Relaxed surfaces of MnFe14Al (Cmmm)

Miller indices refer to the conventional cell with roughly a = 5.7 Å, b = 8.0 Å, c = 8.0 Å. A slab's termination, or an adsorbate's site, needn't be the most stable one. Unless it was free, the lattice is the bulk crystal's, which may come from another functional.

A (113) slab (5 Al, 70 Fe and 5 Mn atoms, net moment 206.3 μB), relaxed in r2SCAN with the first 32 atoms held:
80
Lattice="4.9969 0 0 -0.0555 16.3107 0 0 0 24.9467" pbc="T T F"
Mn 0 0 10.717
Fe 2.498 0 10.717
Fe -0.014 4.065 10.695
Fe -0.028 8.155 10.717
Fe 2.471 8.155 10.717
Fe -0.041 12.246 10.739
Fe 2.46 12.196 10.662
Fe 2.481 4.114 10.772
Fe 4.128 10.158 11.83
Fe 1.661 2.018 11.867
Fe 4.163 2.06 11.949
Fe 1.647 6.109 11.889
Fe 4.146 6.109 11.889
Fe 1.633 10.199 11.912
Al 1.619 14.264 11.889
Fe 4.118 14.264 11.889
Fe 0.813 8.103 13.007
Fe 3.28 16.282 13.04
Fe 0.834 0.021 13.117
Fe 0.824 4.062 13.062
Fe 3.322 4.062 13.062
Fe 3.308 8.152 13.084
Fe 0.796 12.217 13.062
Mn 3.294 12.217 13.062
Fe 0 2.015 14.234
Fe 2.498 2.015 14.234
Fe 2.481 6.064 14.175
Al -0.028 10.17 14.234
Fe 2.471 10.17 14.234
Fe -0.041 14.235 14.212
Fe -0.014 6.105 14.257
Fe 2.46 14.277 14.294
Fe 2.521 1.85 7.178
Fe 2.695 6.396 7.235
Fe -0.005 2.011 7.348
Al 0.18 6.192 7.25
Fe 2.657 10.186 7.266
Fe 0.162 10.28 7.276
Fe 0.142 14.195 7.25
Fe 2.638 14.293 7.273
Mn 1.682 4.118 8.252
Fe 4.169 4.133 8.348
Fe 4.083 8.234 8.316
Fe 1.596 12.224 8.304
Fe 4.048 16.232 8.288
Fe 1.587 8.209 8.369
Fe 4.081 12.235 8.369
Fe 1.572 16.285 8.39
Fe 0.866 2.062 9.517
Fe 3.346 6.115 9.519
Fe 3.299 10.194 9.539
Fe 0.776 14.227 9.5
Al 3.369 2.055 9.567
Fe 0.867 6.153 9.626
Fe 0.803 10.212 9.564
Fe 3.273 14.27 9.577
Fe 1.654 4.043 15.401
Fe 4.152 4.007 15.382
Mn 1.597 8.131 15.425
Fe 4.089 8.11 15.422
Fe 1.616 12.206 15.384
Fe 4.116 12.259 15.446
Fe 1.616 16.281 15.404
Fe 4.114 16.272 15.384
Fe 0.87 1.969 16.603
Fe 3.372 1.972 16.582
Fe 0.767 5.998 16.563
Fe 3.329 10.206 16.555
Fe 0.829 14.26 16.6
Al 3.261 6.042 16.691
Fe 0.847 10.237 16.696
Fe 3.317 14.278 16.66
Fe 4.897 8.093 17.595
Fe 2.205 3.819 17.658
Fe 2.367 8.303 17.723
Fe 2.267 12.224 17.674
Fe 4.759 12.288 17.681
Fe 2.242 16.306 17.69
Fe 4.742 16.27 17.679
Mn 4.726 3.937 17.869

A (132) slab (5 Al, 70 Fe and 5 Mn atoms, net moment 208.4 μB), relaxed in r2SCAN with the first 32 atoms held:
80
Lattice="9.5238 0 0 0.8933 9.546 0 0 0 24.2979" pbc="T T F"
Fe 3.019 1.902 10.293
Al 7.781 1.902 10.293
Fe 3.466 6.675 10.293
Fe 8.228 6.675 10.293
Fe 5.206 3.012 10.832
Fe 0.847 7.79 10.805
Fe 5.576 7.798 10.783
Fe 0.48 3.014 10.851
Fe 2.587 4.127 11.345
Fe 7.349 4.127 11.345
Fe 3.033 8.9 11.345
Mn 7.795 8.9 11.345
Fe 4.694 5.24 11.838
Fe 4.327 0.465 11.884
Fe 9.121 0.456 11.906
Fe 9.492 5.242 11.857
Fe 1.708 1.579 12.396
Fe 6.47 1.579 12.396
Fe 2.155 6.352 12.396
Al 6.917 6.352 12.396
Fe 3.819 2.702 12.885
Fe 8.613 2.694 12.908
Fe 4.342 7.462 12.935
Fe 9.139 7.464 12.953
Fe 1.276 3.804 13.447
Mn 6.038 3.804 13.447
Fe 1.723 8.577 13.447
Fe 6.485 8.577 13.447
Fe 2.936 0.144 13.94
Fe 7.734 0.146 13.959
Fe 3.463 4.915 13.986
Fe 8.257 4.906 14.009
Mn 10.195 9.4 7.016
Fe 9.882 4.499 7.154
Fe 4.922 4.692 7.215
Fe 5.489 9.481 7.302
Fe 2.108 0.977 7.722
Fe 2.512 5.786 7.742
Fe 7.136 5.787 7.689
Fe 6.898 1.088 7.764
Fe 9.144 2.202 8.099
Al 9.536 6.902 8.109
Fe 4.264 2.246 8.164
Fe 4.747 6.981 8.167
Fe 6.437 3.38 8.622
Fe 1.765 3.308 8.678
Fe 2.25 8.115 8.668
Fe 6.967 8.093 8.718
Mn 8.656 4.441 9.23
Fe 9.107 9.192 9.223
Fe 3.879 4.45 9.29
Fe 4.316 9.219 9.274
Fe 5.555 0.8 9.718
Fe 0.818 0.78 9.763
Fe 1.344 5.544 9.813
Fe 6.062 5.554 9.793
Fe 0.395 1.273 14.486
Al 5.142 1.274 14.542
Fe 0.866 6.021 14.501
Fe 5.601 6.058 14.543
Fe 7.388 2.341 15.041
Fe 2.573 2.381 14.982
Fe 7.773 7.13 14.957
Fe 2.969 7.174 14.963
Fe 9.478 3.502 15.583
Fe 9.913 8.256 15.555
Fe 4.638 3.507 15.694
Mn 5.123 8.319 15.732
Fe 2.127 4.582 16.112
Fe 6.907 4.587 16.054
Fe 7.486 9.31 16.102
Fe 2.559 9.404 16.086
Fe 8.722 0.992 16.535
Fe 9.131 5.812 16.546
Fe 3.742 1.191 16.684
Al 4.298 5.829 16.667
Fe 6.139 2.033 16.969
Fe 1.402 2.205 17.027
Fe 6.776 6.792 17.032
Fe 1.861 6.968 16.984

A (221) slab (5 Al, 70 Fe and 5 Mn atoms, net moment 206 μB), relaxed in r2SCAN with the first 32 atoms held:
80
Lattice="4.9969 0 0 1.6472 16.8877 0 0 0 26.1781" pbc="T T F"
Fe 2.498 3.892 11.111
Fe 4.997 3.892 11.111
Fe 3.322 12.336 11.111
Fe 5.821 12.336 11.111
Fe 3.336 1.592 11.67
Fe 0.834 1.681 11.691
Fe 1.661 10.036 11.67
Fe 4.163 10.122 11.7
Fe 2.498 7.785 12.243
Mn 4.997 7.785 12.243
Al 3.322 16.229 12.243
Fe 5.821 16.229 12.243
Fe 0.834 5.447 12.787
Fe 3.336 5.534 12.817
Fe 4.163 13.889 12.796
Fe 1.661 13.978 12.817
Fe 1.675 3.233 13.376
Fe 4.173 3.233 13.376
Fe 2.498 11.677 13.376
Fe 4.997 11.677 13.376
Fe 5.011 0.933 13.935
Fe 3.336 9.377 13.935
Fe 2.516 1.02 13.965
Fe 5.831 9.466 13.956
Al 1.675 7.126 14.508
Fe 4.173 7.126 14.508
Fe 2.498 15.57 14.508
Mn 4.997 15.57 14.508
Fe 2.516 4.786 15.061
Fe 5.011 4.875 15.082
Fe 5.831 13.232 15.052
Fe 3.336 13.319 15.082
Fe 3.158 11.488 7.297
Fe 5.642 11.504 7.27
Mn 1.734 9.137 7.554
Fe 4.226 9.257 7.679
Fe 2.4 6.723 8.302
Fe 5.572 15.199 8.321
Fe 4.909 6.893 8.363
Fe 3.082 15.245 8.363
Fe 3.306 4.531 8.912
Fe 0.819 4.581 8.889
Fe 1.636 13.042 8.861
Fe 4.156 13.037 8.869
Fe 1.631 2.254 9.43
Fe 4.109 2.311 9.447
Fe 4.963 10.719 9.428
Fe 2.458 10.783 9.43
Fe 2.572 0.006 9.883
Fe 0.842 8.452 9.916
Mn 1.717 16.885 9.914
Al 3.341 8.469 9.956
Fe 4.146 6.127 10.514
Fe 1.654 6.197 10.558
Fe 2.464 14.553 10.553
Fe 4.96 14.646 10.578
Fe 0.835 2.559 15.612
Fe 3.342 2.568 15.634
Fe 1.713 11.026 15.642
Fe 4.208 11.016 15.636
Fe 1.588 0.279 16.222
Fe 5.069 8.702 16.175
Fe 2.57 8.784 16.247
Fe 4.063 0.344 16.276
Fe 0.9 6.42 16.757
Mn 3.392 6.435 16.805
Fe 4.114 14.889 16.809
Al 1.622 14.939 16.855
Fe 1.594 4.129 17.317
Fe 2.621 12.63 17.276
Fe 5.085 12.647 17.285
Fe 4.095 4.088 17.41
Fe 2.644 1.903 17.829
Fe 5.162 1.913 17.821
Fe 5.908 10.279 17.853
Fe 3.436 10.389 17.851
Fe 1.814 7.914 18.397
Fe 4.328 8.188 18.405
Fe 2.608 5.488 18.979
Al 5.088 5.81 19.012

A (130) slab (5 Al, 70 Fe and 5 Mn atoms, net moment 205.5 μB), relaxed in r2SCAN with the first 32 atoms held:
80
Lattice="8.1077 0 0 0 9.5877 0 0 0 25.9615" pbc="T T F"
Al 0 1.731 10.828
Fe 4.054 1.731 10.828
Fe 0 6.525 10.828
Fe 4.054 6.525 10.828
Fe 2.093 0.417 11.445
Fe 6.015 0.417 11.445
Fe 2.001 5.216 11.443
Fe 6.107 5.216 11.443
Fe 0 3.906 12.058
Fe 4.054 3.906 12.058
Mn 0 8.7 12.058
Fe 4.054 8.7 12.058
Fe 2.001 2.597 12.672
Fe 6.107 2.597 12.672
Fe 2.093 7.396 12.67
Fe 6.015 7.396 12.67
Fe 0 1.288 13.287
Fe 4.054 1.288 13.287
Al 0 6.082 13.287
Fe 4.054 6.082 13.287
Fe 2.093 4.767 13.904
Fe 6.015 4.767 13.904
Fe 2.001 9.566 13.902
Fe 6.107 9.566 13.902
Mn 0 3.463 14.516
Fe 4.054 3.463 14.516
Fe 0 8.257 14.516
Fe 4.054 8.257 14.516
Fe 2.093 2.159 15.128
Fe 6.015 2.159 15.128
Fe 2.001 6.947 15.131
Fe 6.107 6.947 15.131
Mn 0 0.206 7.076
Fe 0 4.64 7.256
Fe 4.054 4.898 7.323
Fe 4.054 0.051 7.353
Fe 2.053 3.383 7.767
Fe 6.054 3.383 7.767
Fe 2.093 8.211 7.825
Fe 6.014 8.211 7.825
Al 0 6.932 8.341
Fe 0 2.285 8.395
Fe 4.054 2.24 8.478
Fe 4.054 7.051 8.458
Fe 2.087 5.639 8.837
Fe 6.02 5.639 8.837
Fe 2.011 0.886 8.91
Fe 6.097 0.886 8.91
Fe 0 9.155 9.519
Mn 0 4.367 9.62
Fe 4.054 4.376 9.622
Fe 4.054 9.168 9.639
Fe 2.084 3.05 10.23
Fe 6.023 3.05 10.23
Fe 1.995 7.824 10.204
Fe 6.113 7.824 10.204
Fe 4.054 0.847 15.728
Fe 4.054 5.643 15.745
Al 0 0.882 15.788
Fe 0 5.676 15.794
Fe 2.016 4.312 16.324
Fe 6.091 4.312 16.324
Fe 2.079 9.097 16.332
Fe 6.029 9.097 16.332
Fe 4.054 3.016 17.092
Fe 4.054 7.808 17.07
Fe 0 3.067 17.18
Mn 0 7.87 17.185
Fe 1.99 1.637 17.483
Fe 6.118 1.637 17.483
Fe 2.082 6.424 17.503
Fe 6.025 6.424 17.503
Fe 4.054 0.545 18.148
Fe 4.054 5.253 18.204
Fe 0 0.585 18.364
Al 0 5.386 18.373
Fe 2.068 3.786 18.605
Fe 6.039 3.786 18.605
Fe 2.077 8.642 18.613
Fe 6.031 8.642 18.613

A (023) slab (5 Al, 70 Fe and 5 Mn atoms, net moment 207.9 μB), relaxed in r2SCAN with the first 28 atoms held:
80
Lattice="5.7859 0 0 -2.893 14.6675 0 0 0 25.5407" pbc="T T F"
Fe -1.441 10.115 11.026
Fe 1.441 10.115 11.026
Fe 0 2.804 11.06
Fe 2.893 2.804 11.06
Fe 0 5.636 11.644
Fe 2.893 5.636 11.644
Fe -1.446 12.97 11.644
Fe 1.446 12.97 11.644
Fe 0 8.468 12.229
Fe 2.893 8.469 12.229
Fe 1.441 1.157 12.262
Fe 4.345 1.157 12.262
Fe 1.446 3.938 12.77
Fe 4.339 3.938 12.77
Mn 0 11.272 12.77
Al 2.893 11.272 12.77
Fe 1.452 6.72 13.279
Fe 4.334 6.72 13.279
Fe 0 14.076 13.312
Fe 2.893 14.076 13.312
Fe 0 2.241 13.896
Fe 2.893 2.241 13.896
Fe -1.446 9.575 13.896
Fe 1.446 9.575 13.896
Fe 0 5.073 14.481
Fe 2.893 5.073 14.481
Fe -1.441 12.429 14.514
Fe 1.441 12.429 14.514
Fe 2.893 12.443 7.239
Fe 0 12.43 7.257
Fe 2.893 0.526 7.797
Fe 0 0.578 7.825
Fe -1.437 7.939 7.813
Fe 1.437 7.939 7.813
Mn 2.893 3.454 8.083
Al 0 3.44 8.267
Fe -1.45 10.687 8.266
Fe 1.45 10.687 8.266
Fe 0 6.149 8.804
Fe 2.893 6.2 8.826
Fe -1.451 13.489 8.787
Fe 1.451 13.489 8.787
Fe 1.464 1.73 9.334
Fe 4.322 1.73 9.334
Fe 0 8.995 9.376
Fe 2.893 8.993 9.381
Fe 1.477 4.541 9.969
Fe 4.309 4.541 9.969
Fe 0 11.846 9.979
Fe 2.893 11.83 9.991
Mn 0 0.022 10.506
Al 2.893 0.017 10.52
Fe -1.442 7.323 10.527
Fe 1.442 7.323 10.527
Fe 1.443 0.523 14.989
Fe 4.343 0.523 14.989
Al 0 7.867 15.04
Mn 2.893 7.887 15.059
Fe 1.426 3.357 15.571
Fe 4.36 3.357 15.571
Fe 0 10.685 15.579
Fe 2.893 10.701 15.576
Fe 1.455 6.142 16.19
Fe 4.331 6.142 16.19
Fe 0 13.517 16.167
Fe 2.893 13.515 16.167
Fe 0 1.636 16.677
Fe 2.893 1.631 16.651
Fe -1.449 9.107 16.819
Fe 1.449 9.107 16.819
Fe -1.444 11.808 17.222
Fe 1.444 11.808 17.222
Al 2.893 4.438 17.46
Mn 0 4.471 17.511
Fe 0 7.31 17.711
Fe 2.893 7.28 17.728
Fe -1.44 14.568 17.77
Fe 1.44 14.568 17.77
Fe 1.461 2.459 18.318
Fe 4.325 2.459 18.318

A (023) slab (5 Al, 70 Fe and 5 Mn atoms, net moment 207.8 μB), relaxed in r2SCAN with the first 32 atoms held:
80
Lattice="5.7859 0 0 -2.893 14.6675 0 0 0 24.9562" pbc="T T F"
Fe 1.446 3.938 10.518
Fe 4.339 3.938 10.518
Mn 0 11.272 10.518
Al 2.893 11.272 10.518
Fe 1.452 6.72 11.026
Fe 4.334 6.72 11.026
Fe 0 14.076 11.06
Fe 2.893 14.076 11.06
Fe 0 2.241 11.644
Fe 2.893 2.241 11.644
Fe -1.446 9.575 11.644
Fe 1.446 9.575 11.644
Fe 0 5.073 12.229
Fe 2.893 5.073 12.229
Fe -1.441 12.429 12.262
Fe 1.441 12.429 12.262
Fe 1.446 0.543 12.77
Fe 4.339 0.543 12.77
Al 0 7.877 12.77
Mn 2.893 7.877 12.77
Fe 1.441 3.325 13.279
Fe 4.345 3.325 13.279
Fe 0 10.68 13.312
Fe 2.893 10.681 13.312
Fe 1.446 6.179 13.896
Fe 4.339 6.179 13.896
Fe 0 13.513 13.896
Fe 2.893 13.513 13.896
Fe 0 1.678 14.481
Fe 2.893 1.678 14.481
Fe -1.452 9.034 14.514
Fe 1.452 9.034 14.514
Fe 1.46 1.993 7.208
Fe 4.326 1.993 7.208
Fe 0 9.05 7.236
Fe 2.893 9.044 7.253
Fe 1.448 4.575 7.754
Fe 4.338 4.575 7.754
Fe 0 11.844 7.819
Fe 2.893 11.794 7.815
Mn 2.893 14.649 8.022
Al 2.893 0.019 8.067
Fe 1.444 7.295 8.246
Fe 4.342 7.295 8.246
Fe 0 2.828 8.843
Fe -1.44 10.09 8.788
Fe 1.44 10.09 8.788
Fe 2.893 2.832 8.865
Fe 0 5.619 9.37
Fe 2.893 5.619 9.362
Fe -1.439 13.004 9.355
Fe 1.439 13.004 9.355
Fe 1.428 1.118 9.957
Fe 4.358 1.118 9.957
Fe 0 8.434 9.987
Fe 2.893 8.447 9.976
Al 2.893 4.478 15.031
Fe -1.45 11.819 15.013
Fe 1.45 11.819 15.013
Mn 0 4.484 15.055
Fe 0 7.307 15.573
Fe 2.893 7.288 15.576
Fe -1.417 14.608 15.564
Fe 1.417 14.608 15.564
Fe 1.467 2.76 16.198
Fe 4.319 2.76 16.198
Fe 0 10.141 16.162
Fe 2.893 10.145 16.165
Fe 0 12.944 16.707
Fe 2.893 12.993 16.727
Fe 1.442 5.708 16.814
Fe 4.344 5.708 16.814
Fe -1.452 8.419 17.2
Fe 1.452 8.419 17.2
Al 0 1.04 17.267
Mn 2.893 1.02 17.445
Fe 0 3.88 17.716
Fe 2.893 3.92 17.728
Fe -1.455 11.21 17.721
Fe 1.455 11.21 17.721
